Relaxed surfaces of TaSe2 (P63mc)

Miller indices refer to the conventional cell with roughly a = 3.5 Å, c = 26.9 Å. A slab's termination, or an adsorbate's site, needn't be the most stable one. Unless it was free, the lattice is the bulk crystal's, which may come from another functional.

A (0001) slab (8 Se and 4 Ta atoms), relaxed in RPBE with the first 8 atoms held:
12
Lattice="3.4554 0 0 -1.7277 2.9925 0 0 0 37.6914" pbc="T T F"
Se 1.728 0.997 10.814
Se 0 0 13.937
Ta 1.728 0.997 15.621
Se 0 0 17.3
Se 0 1.995 20.392
Ta 1.728 0.997 22.073
Se 0 1.995 23.755
Se 0 0 26.879
Se 1.728 0.997 7.422
Ta 0 1.995 9.121
Ta 0 1.995 28.573
Se 0 0 30.27

A (0001) slab (8 Se and 4 Ta atoms), relaxed in RPBE with the first 9 atoms held:
12
Lattice="3.4554 0 0 -1.7277 2.9925 0 0 0 37.6914" pbc="T T F"
Se 1.728 0.997 6.172
Ta 0 1.995 7.871
Se 1.728 0.997 9.564
Se 0 0 12.687
Ta 1.728 0.997 14.371
Se 0 0 16.05
Se 0 1.995 19.142
Ta 1.728 0.997 20.823
Se 0 1.995 22.505
Se 0 0 27.634
Ta 0 1.995 29.327
Se 0 0 31.021

A (0001) slab with H added as an adsorbate (1 H, 24 Se and 12 Ta atoms), relaxed in RPBE with the first 27 atoms held:
37
Lattice="0 5.9849 0 -5.1831 2.9925 0 0 0 37.6914" pbc="T T F"
Se -1.728 0.997 6.172
Se -3.455 3.99 6.172
Se 0 3.99 6.172
Ta -3.455 1.995 7.871
Ta 0 1.995 7.871
Ta -1.728 4.987 7.871
Se -1.728 0.997 9.564
Se -3.455 3.99 9.564
Se 0 3.99 9.564
Se 0 0 12.687
Se -1.728 2.992 12.687
Se -3.455 5.985 12.687
Ta -1.728 0.997 14.371
Ta -3.455 3.99 14.371
Ta 0 3.99 14.371
Se 0 0 16.05
Se -1.728 2.992 16.05
Se -3.455 5.985 16.05
Se -3.455 1.995 19.142
Se 0 1.995 19.142
Se -1.728 4.987 19.142
Ta -1.728 0.997 20.823
Ta -3.455 3.99 20.823
Ta 0 3.99 20.823
Se -3.455 1.995 22.505
Se 0 1.995 22.505
Se -1.728 4.987 22.505
Se -4.583 3.407 27.626
Se -1.108 3.374 27.626
Se -2.848 6.381 27.63
Ta -2.873 2.404 29.306
Ta -4.552 5.398 29.345
Ta -1.121 5.356 29.306
Se -4.577 3.337 31.027
Se -1.166 3.414 31.027
Se -2.726 6.452 31.063
H -4.279 5.56 31.181

A (0001) slab with H added as an adsorbate (1 H, 24 Se and 12 Ta atoms), relaxed in RPBE with the first 27 atoms held:
37
Lattice="0 5.9849 0 -5.1831 2.9925 0 0 0 37.6914" pbc="T T F"
Se -1.728 0.997 6.172
Se -3.455 3.99 6.172
Se 0 3.99 6.172
Ta -3.455 1.995 7.871
Ta 0 1.995 7.871
Ta -1.728 4.987 7.871
Se -1.728 0.997 9.564
Se -3.455 3.99 9.564
Se 0 3.99 9.564
Se 0 0 12.687
Se -1.728 2.992 12.687
Se -3.455 5.985 12.687
Ta -1.728 0.997 14.371
Ta -3.455 3.99 14.371
Ta 0 3.99 14.371
Se 0 0 16.05
Se -1.728 2.992 16.05
Se -3.455 5.985 16.05
Se -3.455 1.995 19.142
Se 0 1.995 19.142
Se -1.728 4.987 19.142
Ta -1.728 0.997 20.823
Ta -3.455 3.99 20.823
Ta 0 3.99 20.823
Se -3.455 1.995 22.505
Se 0 1.995 22.505
Se -1.728 4.987 22.505
Se -5.142 2.968 27.715
Se -1.728 3.04 27.715
Se -3.497 5.961 27.715
H -1.728 0.997 29.427
Ta -3.402 1.964 29.428
Ta -0.054 1.964 29.428
Ta -1.728 5.05 29.428
Se -5.144 2.97 31.141
Se -1.728 3.038 31.141
Se -3.495 5.962 31.141

A (0001) slab (24 Se and 12 Ta atoms), relaxed in RPBE with the first 27 atoms held:
36
Lattice="0 5.9849 0 -5.1831 2.9925 0 0 0 37.6914" pbc="T T F"
Se -1.728 0.997 6.172
Se -3.455 3.99 6.172
Se 0 3.99 6.172
Ta -3.455 1.995 7.871
Ta 0 1.995 7.871
Ta -1.728 4.987 7.871
Se -1.728 0.997 9.564
Se -3.455 3.99 9.564
Se 0 3.99 9.564
Se 0 0 12.687
Se -1.728 2.992 12.687
Se -3.455 5.985 12.687
Ta -1.728 0.997 14.371
Ta -3.455 3.99 14.371
Ta 0 3.99 14.371
Se 0 0 16.05
Se -1.728 2.992 16.05
Se -3.455 5.985 16.05
Se -3.455 1.995 19.142
Se 0 1.995 19.142
Se -1.728 4.987 19.142
Ta -1.728 0.997 20.823
Ta -3.455 3.99 20.823
Ta 0 3.99 20.823
Se -3.455 1.995 22.505
Se 0 1.995 22.505
Se -1.728 4.987 22.505
Se -4.364 3.476 27.687
Se -0.909 3.476 27.687
Se -2.636 6.468 27.687
Ta -2.636 2.479 29.379
Ta -4.363 5.471 29.379
Ta -0.908 5.47 29.379
Se -4.364 3.475 31.072
Se -0.909 3.476 31.072
Se -2.636 6.468 31.072

A (0001) slab with N added as an adsorbate (1 N, 24 Se and 12 Ta atoms), relaxed in RPBE with the first 27 atoms held:
37
Lattice="0 5.9849 0 -5.1831 2.9925 0 0 0 37.6914" pbc="T T F"
Se -1.728 0.997 6.172
Se -3.455 3.99 6.172
Se 0 3.99 6.172
Ta -3.455 1.995 7.871
Ta 0 1.995 7.871
Ta -1.728 4.987 7.871
Se -1.728 0.997 9.564
Se -3.455 3.99 9.564
Se 0 3.99 9.564
Se 0 0 12.687
Se -1.728 2.992 12.687
Se -3.455 5.985 12.687
Ta -1.728 0.997 14.371
Ta -3.455 3.99 14.371
Ta 0 3.99 14.371
Se 0 0 16.05
Se -1.728 2.992 16.05
Se -3.455 5.985 16.05
Se -3.455 1.995 19.142
Se 0 1.995 19.142
Se -1.728 4.987 19.142
Ta -1.728 0.997 20.823
Ta -3.455 3.99 20.823
Ta 0 3.99 20.823
Se -3.455 1.995 22.505
Se 0 1.995 22.505
Se -1.728 4.987 22.505
Se -0.016 0.009 27.72
Se -1.712 3.002 27.72
Se -3.455 5.967 27.72
Ta -3.455 1.995 29.378
Ta 0 1.995 29.424
Ta -1.728 4.987 29.424
Se -0.099 0.057 31.209
Se -1.629 3.049 31.209
Se -3.455 5.871 31.209
N -3.455 1.995 31.479

A (0001) slab with N added as an adsorbate (1 N, 24 Se and 12 Ta atoms), relaxed in RPBE with the first 27 atoms held:
37
Lattice="0 5.9849 0 -5.1831 2.9925 0 0 0 37.6914" pbc="T T F"
Se 0 0 6.172
Se -1.728 2.992 6.172
Se -3.455 5.985 6.172
Ta -3.455 1.995 7.868
Ta 0 1.995 7.868
Ta -1.728 4.987 7.868
Se 0 0 9.562
Se -1.728 2.992 9.562
Se -3.455 5.985 9.562
Se -3.455 1.995 12.686
Se 0 1.995 12.686
Se -1.728 4.987 12.686
Ta -1.728 0.997 14.369
Ta -3.455 3.99 14.369
Ta 0 3.99 14.369
Se -3.455 1.995 16.05
Se 0 1.995 16.05
Se -1.728 4.987 16.05
Se 0 0 19.142
Se -1.728 2.992 19.142
Se -3.455 5.985 19.142
Ta -1.728 0.997 20.82
Ta -3.455 3.99 20.82
Ta 0 3.99 20.82
Se 0 0 22.504
Se -1.728 2.992 22.504
Se -3.455 5.985 22.504
Se -1.82 1.051 27.645
Se 0 3.884 27.645
Se -3.363 4.043 27.645
N 0 0 29.392
Ta -3.405 1.966 29.424
Ta 0 2.053 29.424
Ta -1.778 4.959 29.424
Se -1.807 1.043 31.206
Se 0 3.899 31.206
Se -3.376 4.036 31.206

A (0001) slab (8 Se and 4 Ta atoms), relaxed in RPBE with the first 6 atoms held:
12
Lattice="3.4554 0 0 -1.7277 2.9925 0 0 0 37.6914" pbc="T T F"
Se 0 0 13.937
Ta 1.728 0.997 15.621
Se 0 0 17.3
Se 0 1.995 20.392
Ta 1.728 0.997 22.073
Se 0 1.995 23.755
Se 1.728 0.997 5.399
Ta 0 1.995 7.093
Se 1.728 0.997 8.787
Se 0 0 28.908
Ta 0 1.995 30.602
Se 0 0 32.295

A (0001) slab (8 Se and 4 Ta atoms), relaxed in RPBE with the first 6 atoms held:
12
Lattice="3.4554 0 0 -1.7277 2.9925 0 0 0 37.6914" pbc="T T F"
Se 1.728 0.997 4.155
Ta 0 1.995 5.849
Se 1.728 0.997 7.542
Se 0 0 12.687
Ta 1.728 0.997 14.371
Se 0 0 16.05
Se 0 1.995 21.211
Ta 1.728 0.997 22.905
Se 0 1.995 24.599
Se 0 0 29.816
Ta 0 1.995 31.509
Se 0 0 33.203

A (0001) slab with H added as an adsorbate (1 H, 32 Se and 16 Ta atoms), relaxed in RPBE with the first 24 atoms held:
49
Lattice="6.9108 0 0 -3.4554 5.9849 0 0 0 37.6914" pbc="T T F"
Se 0 0 4.153
Se 3.455 0 4.153
Se -1.728 2.992 4.153
Se 1.728 2.992 4.153
Ta 0 1.995 5.847
Ta 3.455 1.995 5.847
Ta -1.728 4.987 5.847
Ta 1.728 4.987 5.847
Se 0 0 7.54
Se 3.455 0 7.54
Se -1.728 2.992 7.54
Se 1.728 2.992 7.54
Se 0 1.995 12.686
Se 3.455 1.995 12.686
Se -1.728 4.987 12.686
Se 1.728 4.987 12.686
Ta 1.728 0.997 14.369
Ta 5.183 0.997 14.369
Ta 0 3.99 14.369
Ta 3.455 3.99 14.369
Se 0 1.995 16.05
Se 3.455 1.995 16.05
Se -1.728 4.987 16.05
Se 1.728 4.987 16.05
Se 1.602 2.918 21.245
Se -0.128 5.913 21.245
Se 3.331 5.913 21.244
Se 5.057 2.92 21.256
Ta 1.6 0.924 22.942
Ta 5.058 0.914 22.942
Ta -0.118 3.922 22.942
Ta 3.32 3.923 22.942
Se 1.601 2.918 24.639
Se 5.056 2.919 24.628
Se -0.128 5.913 24.639
Se 3.33 5.913 24.64
Se 5.091 0.926 29.616
Se -0.076 3.946 29.616
Se 3.347 3.946 29.616
Se 1.635 0.944 29.838
Ta -0.24 2.027 31.347
Ta 3.511 2.027 31.347
Ta -1.82 4.763 31.347
Ta 1.636 4.934 31.335
Se 1.636 0.944 32.839
Se 5.091 0.922 33.083
Se -0.073 3.948 33.083
Se 3.344 3.948 33.083
H 1.636 0.944 34.336

A (0001) slab with H added as an adsorbate (1 H, 32 Se and 16 Ta atoms), relaxed in RPBE with the first 24 atoms held:
49
Lattice="6.9108 0 0 -3.4554 5.9849 0 0 0 37.6914" pbc="T T F"
Se 1.728 0.997 4.155
Se 5.183 0.997 4.155
Se 0 3.99 4.155
Se 3.455 3.99 4.155
Ta 0 1.995 5.849
Ta 3.455 1.995 5.849
Ta -1.728 4.987 5.849
Ta 1.728 4.987 5.849
Se 1.728 0.997 7.542
Se 5.183 0.997 7.542
Se 0 3.99 7.542
Se 3.455 3.99 7.542
Se 0 0 12.687
Se 3.455 0 12.687
Se -1.728 2.992 12.687
Se 1.728 2.992 12.687
Ta 1.728 0.997 14.371
Ta 5.183 0.997 14.371
Ta 0 3.99 14.371
Ta 3.455 3.99 14.371
Se 0 0 16.05
Se 3.455 0 16.05
Se -1.728 2.992 16.05
Se 1.728 2.992 16.05
Se 0.103 2.116 21.199
Se -1.617 5.094 21.196
Se 1.822 5.094 21.198
Se 3.558 2.107 21.252
Ta 1.786 1.081 22.905
Ta 5.329 1.082 22.905
Ta 0.101 4.103 22.905
Ta 3.559 4.154 22.905
Se 0.102 2.116 24.611
Se 3.557 2.107 24.558
Se -1.617 5.094 24.614
Se 1.822 5.093 24.612
Se 3.571 0.08 29.641
Se -1.629 3.044 29.641
Se 1.86 3.044 29.641
Se 0.115 0.061 29.862
Ta 3.571 2.056 31.361
Ta 0.116 2.227 31.371
Ta -1.464 4.963 31.372
Ta 1.695 4.963 31.372
Se 0.116 0.062 32.862
Se 3.571 0.082 33.108
Se -1.63 3.043 33.108
Se 1.862 3.042 33.108
H 0.116 0.062 34.36

A (0001) slab with H added as an adsorbate (1 H, 32 Se and 16 Ta atoms), relaxed in RPBE with the first 24 atoms held:
49
Lattice="6.9108 0 0 -3.4554 5.9849 0 0 0 37.6914" pbc="T T F"
Se 1.728 0.997 4.155
Se 5.183 0.997 4.155
Se 0 3.99 4.155
Se 3.455 3.99 4.155
Ta 0 1.995 5.849
Ta 3.455 1.995 5.849
Ta -1.728 4.987 5.849
Ta 1.728 4.987 5.849
Se 1.728 0.997 7.542
Se 5.183 0.997 7.542
Se 0 3.99 7.542
Se 3.455 3.99 7.542
Se 0 0 12.687
Se 3.455 0 12.687
Se -1.728 2.992 12.687
Se 1.728 2.992 12.687
Ta 1.728 0.997 14.371
Ta 5.183 0.997 14.371
Ta 0 3.99 14.371
Ta 3.455 3.99 14.371
Se 0 0 16.05
Se 3.455 0 16.05
Se -1.728 2.992 16.05
Se 1.728 2.992 16.05
Se 0 1.995 21.219
Se 3.455 1.995 21.219
Se -1.728 4.987 21.219
Se 1.728 4.987 21.219
Ta 1.728 0.997 22.914
Ta 5.183 0.998 22.914
Ta 0 3.99 22.914
Ta 3.456 3.99 22.914
Se 0 1.995 24.608
Se 3.455 1.995 24.608
Se -1.728 4.987 24.608
Se 1.728 4.987 24.608
Se 1.728 3.025 29.816
Se 0.029 5.968 29.816
Se 3.427 5.968 29.816
Se -1.728 2.992 29.887
H 1.728 0.997 31.542
Ta 0.052 1.965 31.542
Ta 3.404 1.965 31.542
Ta -1.728 5.047 31.542
Ta 1.728 4.987 31.541
Se -1.728 2.992 33.196
Se 1.728 3.025 33.267
Se 0.029 5.968 33.267
Se 3.427 5.968 33.267

A (0001) slab (32 Se and 16 Ta atoms), relaxed in RPBE with the first 24 atoms held:
48
Lattice="6.9108 0 0 -3.4554 5.9849 0 0 0 37.6914" pbc="T T F"
Se 1.728 0.997 4.155
Se 5.183 0.997 4.155
Se 0 3.99 4.155
Se 3.455 3.99 4.155
Ta 0 1.995 5.849
Ta 3.455 1.995 5.849
Ta -1.728 4.987 5.849
Ta 1.728 4.987 5.849
Se 1.728 0.997 7.542
Se 5.183 0.997 7.542
Se 0 3.99 7.542
Se 3.455 3.99 7.542
Se 0 0 12.687
Se 3.455 0 12.687
Se -1.728 2.992 12.687
Se 1.728 2.992 12.687
Ta 1.728 0.997 14.371
Ta 5.183 0.997 14.371
Ta 0 3.99 14.371
Ta 3.455 3.99 14.371
Se 0 0 16.05
Se 3.455 0 16.05
Se -1.728 2.992 16.05
Se 1.728 2.992 16.05
Se 0.102 2.11 21.199
Se 3.558 2.106 21.227
Se -1.621 5.097 21.204
Se 1.826 5.097 21.201
Ta 1.808 1.101 22.902
Ta 5.308 1.098 22.902
Ta 0.105 4.098 22.902
Ta 3.555 4.124 22.902
Se 0.102 2.111 24.604
Se 3.558 2.106 24.577
Se -1.621 5.097 24.599
Se 1.826 5.098 24.602
Se 0.116 0.061 29.688
Se 3.571 0.063 29.678
Se -1.613 3.053 29.678
Se 1.845 3.053 29.678
Ta 0.116 2.065 31.375
Ta 3.571 2.056 31.374
Ta -1.604 5.044 31.375
Ta 1.836 5.044 31.375
Se 0.116 0.061 33.062
Se 3.571 0.063 33.071
Se -1.614 3.052 33.071
Se 1.845 3.052 33.071

A (0001) slab (32 Se and 16 Ta atoms), relaxed in RPBE with the first 24 atoms held:
48
Lattice="6.9108 0 0 -3.4554 5.9849 0 0 0 37.6914" pbc="T T F"
Se 0 0 4.153
Se 3.455 0 4.153
Se -1.728 2.992 4.153
Se 1.728 2.992 4.153
Ta 0 1.995 5.847
Ta 3.455 1.995 5.847
Ta -1.728 4.987 5.847
Ta 1.728 4.987 5.847
Se 0 0 7.54
Se 3.455 0 7.54
Se -1.728 2.992 7.54
Se 1.728 2.992 7.54
Se 0 1.995 12.686
Se 3.455 1.995 12.686
Se -1.728 4.987 12.686
Se 1.728 4.987 12.686
Ta 1.728 0.997 14.369
Ta 5.183 0.997 14.369
Ta 0 3.99 14.369
Ta 3.455 3.99 14.369
Se 0 1.995 16.05
Se 3.455 1.995 16.05
Se -1.728 4.987 16.05
Se 1.728 4.987 16.05
Se 1.601 2.917 21.237
Se -0.129 5.913 21.237
Se 3.331 5.913 21.236
Se 5.056 2.919 21.252
Ta 1.6 0.924 22.935
Ta 5.058 0.91 22.935
Ta -0.115 3.924 22.935
Ta 3.317 3.925 22.935
Se 1.601 2.917 24.633
Se 5.057 2.919 24.618
Se -0.129 5.913 24.633
Se 3.331 5.913 24.634
Se 5.091 0.936 29.646
Se -0.085 3.941 29.646
Se 3.356 3.941 29.646
Se 1.636 0.944 29.693
Ta -0.13 1.964 31.352
Ta 3.401 1.964 31.352
Ta -1.82 4.891 31.352
Ta 1.635 4.934 31.352
Se 1.636 0.944 33.012
Se 5.091 0.936 33.058
Se -0.085 3.941 33.058
Se 3.356 3.941 33.058

A (0001) slab with Cl added as an adsorbate (1 Cl, 32 Se and 16 Ta atoms), relaxed in RPBE with the first 24 atoms held:
49
Lattice="6.9108 0 0 -3.4554 5.9849 0 0 0 37.6914" pbc="T T F"
Se 1.728 0.997 4.155
Se 5.183 0.997 4.155
Se 0 3.99 4.155
Se 3.455 3.99 4.155
Ta 0 1.995 5.849
Ta 3.455 1.995 5.849
Ta -1.728 4.987 5.849
Ta 1.728 4.987 5.849
Se 1.728 0.997 7.542
Se 5.183 0.997 7.542
Se 0 3.99 7.542
Se 3.455 3.99 7.542
Se 0 0 12.687
Se 3.455 0 12.687
Se -1.728 2.992 12.687
Se 1.728 2.992 12.687
Ta 1.728 0.997 14.371
Ta 5.183 0.997 14.371
Ta 0 3.99 14.371
Ta 3.455 3.99 14.371
Se 0 0 16.05
Se 3.455 0 16.05
Se -1.728 2.992 16.05
Se 1.728 2.992 16.05
Se 0.099 2.057 21.268
Se 3.558 2.054 21.291
Se -1.625 5.042 21.268
Se 1.826 5.044 21.258
Ta 1.81 1.045 22.965
Ta 5.302 1.035 22.965
Ta 0.109 4.053 22.964
Ta 3.548 4.074 22.965
Se 3.557 2.054 24.64
Se 0.099 2.059 24.663
Se -1.623 5.042 24.663
Se 1.824 5.043 24.673
Se 3.519 0.059 29.646
Se -1.684 3.018 29.645
Se 1.81 3.018 29.646
Se 0.063 0.036 29.922
Ta 3.519 2.032 31.382
Ta 0.063 2.229 31.389
Ta -1.493 4.925 31.389
Ta 1.62 4.925 31.389
Se 0.063 0.036 32.806
Se 3.518 0.057 33.127
Se -1.682 3.019 33.127
Se 1.809 3.018 33.127
Cl 0.063 0.036 35.06

A (0001) slab with C added as an adsorbate (1 C, 24 Se and 12 Ta atoms), relaxed in RPBE with the first 27 atoms held:
37
Lattice="0 5.9849 0 -5.1831 2.9925 0 0 0 37.6914" pbc="T T F"
Se -1.728 0.997 6.172
Se -3.455 3.99 6.172
Se 0 3.99 6.172
Ta -3.455 1.995 7.871
Ta 0 1.995 7.871
Ta -1.728 4.987 7.871
Se -1.728 0.997 9.564
Se -3.455 3.99 9.564
Se 0 3.99 9.564
Se 0 0 12.687
Se -1.728 2.992 12.687
Se -3.455 5.985 12.687
Ta -1.728 0.997 14.371
Ta -3.455 3.99 14.371
Ta 0 3.99 14.371
Se 0 0 16.05
Se -1.728 2.992 16.05
Se -3.455 5.985 16.05
Se -3.455 1.995 19.142
Se 0 1.995 19.142
Se -1.728 4.987 19.142
Ta -1.728 0.997 20.823
Ta -3.455 3.99 20.823
Ta 0 3.99 20.823
Se -3.455 1.995 22.505
Se 0 1.995 22.505
Se -1.728 4.987 22.505
Se -1.667 2.963 27.655
Se -3.399 5.947 27.655
Se -5.098 2.943 27.895
C -1.091 0.63 29.488
Ta -3.227 1.863 29.49
Ta -1.84 4.745 29.49
Ta -5.029 5.207 29.49
Se -5.097 2.942 31.083
Se -1.667 2.962 31.326
Se -3.399 5.948 31.326

A (0001) slab with N added as an adsorbate (1 N, 32 Se and 16 Ta atoms), relaxed in RPBE with the first 24 atoms held:
49
Lattice="6.9108 0 0 -3.4554 5.9849 0 0 0 37.6914" pbc="T T F"
Se 1.728 0.997 4.155
Se 5.183 0.997 4.155
Se 0 3.99 4.155
Se 3.455 3.99 4.155
Ta 0 1.995 5.849
Ta 3.455 1.995 5.849
Ta -1.728 4.987 5.849
Ta 1.728 4.987 5.849
Se 1.728 0.997 7.542
Se 5.183 0.997 7.542
Se 0 3.99 7.542
Se 3.455 3.99 7.542
Se 0 0 12.687
Se 3.455 0 12.687
Se -1.728 2.992 12.687
Se 1.728 2.992 12.687
Ta 1.728 0.997 14.371
Ta 5.183 0.997 14.371
Ta 0 3.99 14.371
Ta 3.455 3.99 14.371
Se 0 0 16.05
Se 3.455 0 16.05
Se -1.728 2.992 16.05
Se 1.728 2.992 16.05
Se 0 1.995 21.209
Se 3.455 1.995 21.21
Se -1.728 4.987 21.21
Se 1.728 4.987 21.21
Ta 1.727 0.998 22.904
Ta 5.184 0.998 22.904
Ta 0 3.989 22.904
Ta 3.455 3.99 22.904
Se 0 1.995 24.599
Se 3.455 1.995 24.598
Se -1.728 4.988 24.598
Se 1.728 4.988 24.598
Se -0.011 5.978 29.711
Se 1.73 2.994 29.76
Se 5.158 2.993 29.76
Se 3.443 5.963 29.76
Ta 3.444 1.927 31.447
Ta -0.011 1.988 31.414
Ta -1.687 5.011 31.447
Ta 1.663 5.011 31.447
Se 1.808 3.039 33.211
Se 5.079 3.04 33.209
Se 3.445 5.871 33.209
Se -0.012 5.978 33.193
N -0.01 1.989 33.5

A (0001) slab with N added as an adsorbate (1 N, 32 Se and 16 Ta atoms), relaxed in RPBE with the first 24 atoms held:
49
Lattice="6.9108 0 0 -3.4554 5.9849 0 0 0 37.6914" pbc="T T F"
Se 1.728 0.997 4.155
Se 5.183 0.997 4.155
Se 0 3.99 4.155
Se 3.455 3.99 4.155
Ta 0 1.995 5.849
Ta 3.455 1.995 5.849
Ta -1.728 4.987 5.849
Ta 1.728 4.987 5.849
Se 1.728 0.997 7.542
Se 5.183 0.997 7.542
Se 0 3.99 7.542
Se 3.455 3.99 7.542
Se 0 0 12.687
Se 3.455 0 12.687
Se -1.728 2.992 12.687
Se 1.728 2.992 12.687
Ta 1.728 0.997 14.371
Ta 5.183 0.997 14.371
Ta 0 3.99 14.371
Ta 3.455 3.99 14.371
Se 0 0 16.05
Se 3.455 0 16.05
Se -1.728 2.992 16.05
Se 1.728 2.992 16.05
Se 0 1.995 21.215
Se 3.455 1.995 21.215
Se -1.728 4.987 21.215
Se 1.728 4.987 21.215
Ta 1.727 0.997 22.909
Ta 5.183 0.997 22.909
Ta 0 3.99 22.909
Ta 3.455 3.99 22.909
Se 0 1.995 24.604
Se 3.455 1.995 24.603
Se -1.728 4.987 24.604
Se 1.728 4.987 24.604
Se 0 0 29.75
Se 3.455 0.069 29.765
Se 1.788 2.958 29.765
Se 5.123 2.958 29.765
Ta 0 1.947 31.505
Ta 3.455 1.995 31.502
N 0 3.99 31.503
Ta -1.769 5.012 31.505
Ta 1.769 5.012 31.505
Se 3.455 0.074 33.243
Se 1.792 2.955 33.243
Se 5.119 2.955 33.243
Se 0 0 33.26

A (0001) slab with OH added as an adsorbate (1 H, 1 O, 24 Se and 12 Ta atoms), relaxed in RPBE with the first 27 atoms held:
38
Lattice="0 5.9849 0 -5.1831 2.9925 0 0 0 37.6914" pbc="T T F"
Se -1.728 0.997 6.172
Se -3.455 3.99 6.172
Se 0 3.99 6.172
Ta -3.455 1.995 7.871
Ta 0 1.995 7.871
Ta -1.728 4.987 7.871
Se -1.728 0.997 9.564
Se -3.455 3.99 9.564
Se 0 3.99 9.564
Se 0 0 12.687
Se -1.728 2.992 12.687
Se -3.455 5.985 12.687
Ta -1.728 0.997 14.371
Ta -3.455 3.99 14.371
Ta 0 3.99 14.371
Se 0 0 16.05
Se -1.728 2.992 16.05
Se -3.455 5.985 16.05
Se -3.455 1.995 19.142
Se 0 1.995 19.142
Se -1.728 4.987 19.142
Ta -1.728 0.997 20.823
Ta -3.455 3.99 20.823
Ta 0 3.99 20.823
Se -3.455 1.995 22.505
Se 0 1.995 22.505
Se -1.728 4.987 22.505
Se -1.383 2.803 27.433
Se -3.113 5.798 27.433
Se -4.842 2.807 27.621
Ta -3.007 1.747 29.162
Ta -1.495 4.736 29.163
Ta -4.838 4.927 29.169
Se -4.847 2.811 30.643
Se -1.387 2.806 30.91
Se -3.112 5.801 30.908
O -4.855 2.894 32.496
H -5.118 7.982 32.785

A (0001) slab with OH added as an adsorbate (1 H, 1 O, 24 Se and 12 Ta atoms), relaxed in RPBE with the first 27 atoms held:
38
Lattice="0 5.9849 0 -5.1831 2.9925 0 0 0 37.6914" pbc="T T F"
Se 0 0 6.172
Se -1.728 2.992 6.172
Se -3.455 5.985 6.172
Ta -3.455 1.995 7.868
Ta 0 1.995 7.868
Ta -1.728 4.987 7.868
Se 0 0 9.562
Se -1.728 2.992 9.562
Se -3.455 5.985 9.562
Se -3.455 1.995 12.686
Se 0 1.995 12.686
Se -1.728 4.987 12.686
Ta -1.728 0.997 14.369
Ta -3.455 3.99 14.369
Ta 0 3.99 14.369
Se -3.455 1.995 16.05
Se 0 1.995 16.05
Se -1.728 4.987 16.05
Se 0 0 19.142
Se -1.728 2.992 19.142
Se -3.455 5.985 19.142
Ta -1.728 0.997 20.82
Ta -3.455 3.99 20.82
Ta 0 3.99 20.82
Se 0 0 22.504
Se -1.728 2.992 22.504
Se -3.455 5.985 22.504
Se -1.788 1.033 27.494
Se 0 3.92 27.494
Se -3.395 4.025 27.494
Ta -3.331 1.923 29.279
Ta 0 2.139 29.279
Ta -1.853 4.915 29.279
O 0 0 29.422
H 0 0 30.419
Se -1.859 1.073 31.126
Se 0 3.838 31.126
Se -3.324 4.066 31.126
